Relaxed surfaces of FeGe2 (I4/mcm)

Miller indices refer to the conventional cell with roughly a = 5.9 Å, c = 4.9 Å. A slab's termination, or an adsorbate's site, needn't be the most stable one. Unless it was free, the lattice is the bulk crystal's, which may come from another functional.

A (101) slab with H added as an adsorbate (Fe24Ge48H, net moment 1.2 μB), relaxed in RPBE with the first 36 atoms held:
73
Lattice="5.971 7.7763 0 -5.971 7.7763 0 0 0 24.4236" pbc="T T F"
Ge 1.716 5.164 5.892
Ge -1.269 9.052 5.892
Ge 4.702 9.052 5.892
Ge 1.716 12.94 5.892
Fe 0.044 6.978 6.288
Fe -2.941 10.866 6.288
Fe 3.03 10.866 6.288
Fe 0.044 14.755 6.288
Ge -1.082 4.681 6.364
Ge -4.067 8.569 6.364
Ge 1.904 8.569 6.364
Ge -1.082 12.457 6.364
Ge 0.858 3.115 7.593
Ge -2.127 7.004 7.593
Ge 3.844 7.004 7.593
Ge 0.858 10.892 7.593
Fe 0.002 0.78 8.148
Fe -2.983 4.668 8.148
Fe 2.988 4.668 8.148
Fe 0.002 8.556 8.148
Ge 0.938 6.184 8.472
Ge -2.047 10.072 8.472
Ge 3.924 10.072 8.472
Ge 0.938 13.96 8.472
Ge -0.918 4.766 9.611
Ge -3.903 8.655 9.611
Ge 2.068 8.655 9.611
Ge -0.918 12.543 9.611
Fe 0.001 2.403 10.018
Fe -2.985 6.291 10.018
Fe 2.986 6.291 10.018
Fe 0.001 10.179 10.018
Ge 2.054 3.894 10.349
Ge -0.932 7.783 10.349
Ge 5.039 7.783 10.349
Ge 2.054 11.671 10.349
Ge 0.934 6.38 11.579
Ge -2.054 10.271 11.576
Ge 3.921 10.264 11.578
Ge 0.932 14.148 11.573
Fe 0.006 3.981 11.91
Fe -2.987 7.867 11.906
Fe 2.988 7.873 11.897
Fe -0.001 11.756 11.907
Ge 0.916 1.618 12.318
Ge -2.065 5.502 12.314
Ge 3.898 5.507 12.322
Ge 0.922 9.386 12.308
Ge 2.059 4.072 13.484
Ge -0.938 7.97 13.452
Ge 5.03 7.968 13.453
Ge 2.044 11.857 13.458
Fe -2.993 9.464 13.747
Fe -0.001 5.609 13.777
Fe 2.984 9.479 13.777
Fe -0.001 13.378 13.776
Ge -0.854 3.269 14.325
Ge 2.124 7.139 14.328
Ge -3.842 7.152 14.343
Ge -0.87 11.036 14.321
Ge 1.083 9.473 15.55
Ge 1.106 1.733 15.552
Ge -1.898 5.571 15.552
Ge 4.075 5.556 15.566
Fe 2.948 11.059 15.637
Fe -0.051 14.948 15.637
Fe -0.057 7.176 15.658
Fe -3.001 11.081 15.691
Ge 1.3 5.105 16.049
Ge -1.751 9.027 16.005
Ge 4.273 8.993 16.035
Ge 1.279 12.882 16.048
H -2.749 11.139 17.207

A (101) slab with N added as an adsorbate (Fe24Ge48N, net moment 0.1 μB), relaxed in RPBE with the first 36 atoms held:
73
Lattice="5.971 7.7763 0 -5.971 7.7763 0 0 0 24.4236" pbc="T T F"
Ge 1.716 5.164 5.892
Ge -1.269 9.052 5.892
Ge 4.702 9.052 5.892
Ge 1.716 12.94 5.892
Fe 0.044 6.978 6.288
Fe -2.941 10.866 6.288
Fe 3.03 10.866 6.288
Fe 0.044 14.755 6.288
Ge -1.082 4.681 6.364
Ge -4.067 8.569 6.364
Ge 1.904 8.569 6.364
Ge -1.082 12.457 6.364
Ge 0.858 3.115 7.593
Ge -2.127 7.004 7.593
Ge 3.844 7.004 7.593
Ge 0.858 10.892 7.593
Fe 0.002 0.78 8.148
Fe -2.983 4.668 8.148
Fe 2.988 4.668 8.148
Fe 0.002 8.556 8.148
Ge 0.938 6.184 8.472
Ge -2.047 10.072 8.472
Ge 3.924 10.072 8.472
Ge 0.938 13.96 8.472
Ge -0.918 4.766 9.611
Ge -3.903 8.655 9.611
Ge 2.068 8.655 9.611
Ge -0.918 12.543 9.611
Fe 0.001 2.403 10.018
Fe -2.985 6.291 10.018
Fe 2.986 6.291 10.018
Fe 0.001 10.179 10.018
Ge 2.054 3.894 10.349
Ge -0.932 7.783 10.349
Ge 5.039 7.783 10.349
Ge 2.054 11.671 10.349
Ge 0.927 6.368 11.558
Ge -2.052 10.263 11.57
Ge 3.92 10.272 11.588
Ge 0.932 14.148 11.576
Fe 0.008 3.982 11.896
Fe -2.978 7.864 11.909
Fe 2.981 7.868 11.921
Fe -0.001 11.755 11.916
Ge 0.939 1.627 12.303
Ge -2.066 5.495 12.311
Ge 3.901 5.489 12.31
Ge 0.925 9.389 12.312
Ge -0.94 7.961 13.445
Ge 5.051 7.964 13.405
Ge 2.04 4.062 13.46
Ge 2.043 11.856 13.451
Fe -0.008 5.593 13.764
Fe -2.973 9.479 13.788
Fe 3.004 9.495 13.806
Fe -0.011 13.385 13.786
Ge -0.866 3.208 14.3
Ge 2.121 7.103 14.29
Ge -3.859 7.162 14.34
Ge -0.861 11.033 14.339
Ge 1.02 1.722 15.52
Ge -1.916 5.567 15.537
Ge 4.088 5.523 15.584
Fe -0.084 7.121 15.631
Ge 1.069 9.349 15.555
Fe -3.028 11.032 15.647
Fe -0.081 14.974 15.633
Fe 2.94 11.063 15.72
Ge 1.263 5.071 16.032
Ge 1.245 12.918 16.031
Ge 3.94 8.596 16.057
Ge -1.781 8.928 16.068
N 2.598 9.674 16.887

A (101) slab with N added as an adsorbate (Fe24Ge48N, net moment 0.3 μB), relaxed in RPBE with the first 36 atoms held:
73
Lattice="5.971 7.7763 0 -5.971 7.7763 0 0 0 24.4236" pbc="T T F"
Ge 1.716 5.164 5.892
Ge -1.269 9.052 5.892
Ge 4.702 9.052 5.892
Ge 1.716 12.94 5.892
Fe 0.044 6.978 6.288
Fe -2.941 10.866 6.288
Fe 3.03 10.866 6.288
Fe 0.044 14.755 6.288
Ge -1.082 4.681 6.364
Ge -4.067 8.569 6.364
Ge 1.904 8.569 6.364
Ge -1.082 12.457 6.364
Ge 0.858 3.115 7.593
Ge -2.127 7.004 7.593
Ge 3.844 7.004 7.593
Ge 0.858 10.892 7.593
Fe 0.002 0.78 8.148
Fe -2.983 4.668 8.148
Fe 2.988 4.668 8.148
Fe 0.002 8.556 8.148
Ge 0.938 6.184 8.472
Ge -2.047 10.072 8.472
Ge 3.924 10.072 8.472
Ge 0.938 13.96 8.472
Ge -0.918 4.766 9.611
Ge -3.903 8.655 9.611
Ge 2.068 8.655 9.611
Ge -0.918 12.543 9.611
Fe 0.001 2.403 10.018
Fe -2.985 6.291 10.018
Fe 2.986 6.291 10.018
Fe 0.001 10.179 10.018
Ge 2.054 3.894 10.349
Ge -0.932 7.783 10.349
Ge 5.039 7.783 10.349
Ge 2.054 11.671 10.349
Ge 0.923 14.116 11.523
Ge 0.927 6.379 11.575
Ge -2.033 10.271 11.581
Ge 3.9 10.277 11.567
Fe -0.004 3.991 11.89
Fe -2.973 7.856 11.916
Fe 2.983 7.87 11.899
Fe 0.016 11.758 11.924
Ge 0.921 1.634 12.264
Ge -2.066 5.501 12.333
Ge 3.92 5.487 12.323
Ge 0.917 9.392 12.332
Ge 5 7.982 13.416
Ge 2.046 4.064 13.454
Ge -0.934 7.958 13.514
Ge 2.037 11.893 13.537
Fe -2.98 9.496 13.75
Fe 0.017 5.578 13.781
Fe 2.988 9.504 13.776
Fe 0.022 13.399 13.788
Ge -4.035 7.258 14.173
Ge -0.872 3.209 14.252
Ge 2.158 7.128 14.274
Ge -0.84 10.985 14.362
Ge 0.988 1.753 15.529
Ge 4.104 5.519 15.515
Ge 1.083 9.466 15.549
Fe 0.107 7.138 15.644
Fe -0.167 15 15.638
Fe -3.022 10.974 15.655
Fe 2.975 11.058 15.67
Ge -1.64 5.386 15.843
N -3.094 6.721 15.802
Ge 1.388 5.08 16.064
Ge -2.032 8.501 16.067
Ge 4.142 8.964 16.065
Ge 1.398 13.034 16.195

A (101) slab with N added as an adsorbate (Fe24Ge48N), relaxed in RPBE with the first 36 atoms held:
73
Lattice="5.971 7.7763 0 -5.971 7.7763 0 0 0 24.4236" pbc="T T F"
Ge 1.716 5.164 5.892
Ge -1.269 9.052 5.892
Ge 4.702 9.052 5.892
Ge 1.716 12.94 5.892
Fe 0.044 6.978 6.288
Fe -2.941 10.866 6.288
Fe 3.03 10.866 6.288
Fe 0.044 14.755 6.288
Ge -1.082 4.681 6.364
Ge -4.067 8.569 6.364
Ge 1.904 8.569 6.364
Ge -1.082 12.457 6.364
Ge 0.858 3.115 7.593
Ge -2.127 7.004 7.593
Ge 3.844 7.004 7.593
Ge 0.858 10.892 7.593
Fe 0.002 0.78 8.148
Fe -2.983 4.668 8.148
Fe 2.988 4.668 8.148
Fe 0.002 8.556 8.148
Ge 0.938 6.184 8.472
Ge -2.047 10.072 8.472
Ge 3.924 10.072 8.472
Ge 0.938 13.96 8.472
Ge -0.918 4.766 9.611
Ge -3.903 8.655 9.611
Ge 2.068 8.655 9.611
Ge -0.918 12.543 9.611
Fe 0.001 2.403 10.018
Fe -2.985 6.291 10.018
Fe 2.986 6.291 10.018
Fe 0.001 10.179 10.018
Ge 2.054 3.894 10.349
Ge -0.932 7.783 10.349
Ge 5.039 7.783 10.349
Ge 2.054 11.671 10.349
Ge 0.932 6.382 11.582
Ge 3.915 10.25 11.583
Ge -2.046 10.254 11.574
Ge 0.935 14.158 11.574
Fe -0.002 3.975 11.897
Fe -2.984 7.875 11.899
Fe 2.985 7.87 11.916
Fe 0.008 11.751 11.911
Ge 0.923 1.614 12.32
Ge -2.06 5.513 12.297
Ge 3.91 5.505 12.309
Ge 0.923 9.378 12.309
Ge 2.056 4.076 13.426
Ge 2.065 11.902 13.448
Ge -0.944 7.941 13.494
Ge 5.018 7.965 13.462
Fe -0.004 5.564 13.757
Fe -2.959 9.488 13.787
Fe 2.965 9.484 13.821
Fe -0.001 13.377 13.768
Ge -0.854 3.256 14.283
Ge 2.127 7.14 14.318
Ge -3.84 7.162 14.33
Ge -0.913 11.015 14.307
Ge 1.056 1.711 15.491
Ge 0.995 9.812 15.541
Ge 4.076 5.546 15.553
Ge -1.886 5.614 15.575
Fe -3.045 11.053 15.643
Fe 3.004 11.127 15.626
Fe -0.058 14.95 15.634
Fe 0.028 7.106 15.658
Ge 1.242 5.02 15.981
Ge 4.264 9.016 16.048
Ge 1.281 12.906 16.049
Ge -1.88 8.755 16.474
N 0.047 8.661 16.697
